Relaxed structures from a DFT study of these cases:
- the reaction C6H11* + H2 → C6H12 + H* at a full inhibitor layer of 3-hexyne (bound by hexyne + H* → C6H11*; 2.7 per nm²) on amorphous TiO2 with 4.1 OH per nm²
- the reaction C6H11O* + H2 → C6H12O + H* at a full inhibitor layer of 3-hexyne (bound by hexyne + H* → C6H11*; 2.7 per nm²) on amorphous TiO2 with 4.1 OH per nm²
- H2 adsorbed on a full inhibitor layer of 3-hexyne (bound by hexyne + H* → C6H11*; 2.7 per nm²) on amorphous TiO2 with 4.1 OH per nm²

They can include metastable forms and reference structures, such as a clean host or a free molecule. Learned potentials proposed many of the starting structures, and made any amorphous part.

A slab (C18H36O75Ti36), relaxed in r2SCAN+rVV10 with the first 47 atoms held:
165
Lattice="13 0 0 -6.5 11.2583 0 0 0 30" pbc="T T F"
O 7.145 3.862 6
O -3.152 5.491 6.403
O 4.19 3.112 6.476
O 3.922 0.177 6.751
Ti 8.773 4.061 6.781
O -2.293 8.465 6.923
O 9.6 2.466 7.042
Ti 5.65 3.967 7.07
Ti -2.344 6.75 7.475
Ti 3.905 1.723 7.724
O 5.365 5.664 7.66
Ti -2.189 10.043 7.885
O -0.652 6.258 7.987
Ti 9.406 1.253 8.396
O 8.118 4.448 8.43
O 4.618 8.38 8.356
O 4.009 11.092 8.418
O 5.609 2.754 8.466
O 7.615 0.843 8.588
O 2.293 1.978 8.579
O -0.467 9.516 8.633
O -3.709 9.711 8.83
Ti 5.281 6.845 9.042
O 4.681 0.531 9.054
O -3.212 6.684 9.059
O 7.301 7.459 9.077
O 1.489 4.777 9.332
O 6.505 10.214 9.357
Ti 4.756 9.804 9.48
Ti 6.247 1.338 9.596
Ti 8.244 5.801 9.605
Ti 0.101 5.889 9.558
Ti -5.105 9.102 9.731
O 9.809 2.031 9.945
O 3.756 6.204 9.909
Ti 1.299 1.832 10.098
Ti 0.307 9.35 10.187
O 2.165 9.78 10.227
O -0.526 1.768 10.281
O 6.402 5.481 10.282
O 0.693 7.411 10.531
Ti 2.87 4.807 10.566
O -1.097 5.112 10.661
O 4.293 3.589 10.766
O 5.373 8.192 10.752
O -0.17 11.157 10.923
O 1.778 0.325 10.963
O 6.785 2.568 11.085
Ti 10.988 1.418 11.194
O 8.895 5.04 11.158
O 1.802 3.085 11.338
O -1.383 8.986 11.262
O 4.383 10.724 11.267
Ti 5.806 4.257 11.443
O -4.383 8.771 11.433
Ti -2.458 4.954 11.831
Ti 2.668 10.138 11.959
O 10.686 3.052 12.137
O 1.955 5.513 12.102
O 8.778 0.729 12.178
O 4.681 5.605 12.35
Ti 1.526 7.301 12.285
O 3.13 8.143 12.35
Ti -2.825 8.577 12.328
Ti 5.088 7.523 12.379
O 0.936 9.359 12.437
O -2.438 6.764 12.521
Ti -0.746 10.432 12.611
Ti 2.15 0.082 12.73
Ti 7.472 1.865 12.707
O -2.69 10.62 12.733
O 6.808 6.995 12.993
O 11.905 1.185 13.09
Ti 1.85 3.405 13.207
O 6.294 3.895 13.32
O 6.273 0.738 13.472
O 5.47 8.988 13.498
O 2.17 1.653 13.571
O -5.571 10.356 13.654
O -2.223 4.745 13.776
Ti -1.495 2.989 13.867
O 0.532 6.901 13.86
O -1.178 9.117 13.918
O 0.235 3.642 13.956
H 0.266 5.974 13.968
Ti 7.319 8.363 14.035
O 3.482 10.479 14.043
Ti 5.433 10.831 13.984
O -3.771 8.175 14.06
O 8.344 2.624 14.171
O 3.211 4.04 14.238
Ti 4.736 4.979 14.172
Ti -2.919 6.437 14.429
O 4.321 6.724 14.618
H 7.148 0.418 14.914
Ti 7.45 4.194 15.039
O 8.553 5.609 15.023
Ti -0.374 8.26 15.268
O 10.689 2.426 15.36
H -3.092 10.141 15.407
O -1.582 6.809 15.516
O 1.387 8.876 15.459
O 7.869 0.365 15.574
Ti 2.707 10.038 15.646
O 12.311 0.005 15.657
H 1.226 1.6 15.732
O 5.839 4.776 15.657
O 6.743 8.031 15.704
Ti 9.009 1.904 15.927
H 3.728 1.243 16
Ti 5.01 7.539 16.115
H 5.233 0.377 16.316
O 3.975 8.969 16.429
O 7.993 3.254 16.542
C -3.039 10.395 16.472
C 4.19 0.474 16.622
H -0.525 3.192 16.678
O -1.051 9.109 16.728
C -0.092 0.351 16.825
C 0.867 1.508 16.759
H -4.066 10.461 16.835
O 9.804 0.287 16.918
H 1.115 3.613 17.165
C -2.331 9.27 17.164
C 0.335 2.855 17.255
H 1.736 1.247 17.367
H 5.309 5.662 17.512
O 4.921 6.543 17.621
H 8.249 6.533 17.581
H 4.182 0.816 17.66
H 10.578 2.509 17.685
H 0.503 10.719 17.808
H 5.427 10.099 17.865
C 6.137 10.915 17.94
C 9.508 0.775 18.146
C -2.806 8.431 18.094
H -4.876 8.986 18.061
H 0.037 2.802 18.303
C 9.869 2.059 18.381
H -2.108 7.678 18.455
C 8.286 6.908 18.606
C -4.196 8.348 18.632
C 0.737 11.104 18.799
H 6.813 0.849 18.877
H 2.668 10.128 18.944
H 7.28 6.842 19.026
H 8.67 3.619 19.114
C 2.245 11.132 19.063
H 8.944 6.252 19.182
H -5.177 11.079 19.247
C -6.268 11.206 19.284
H -1.949 4.346 19.366
C 9.421 2.923 19.509
H 0.238 10.461 19.525
H 0.071 0.997 19.555
H -4.22 8.71 19.67
H 8.938 0.18 20.093
C 10.57 3.722 20.123
H 6.292 9.253 20.113
H 8.914 2.328 20.273
C 6.148 10.306 20.365
H -1.67 3.06 20.544
H 5.073 10.475 20.467
H 10.21 4.377 20.917
H 6.612 10.492 21.334
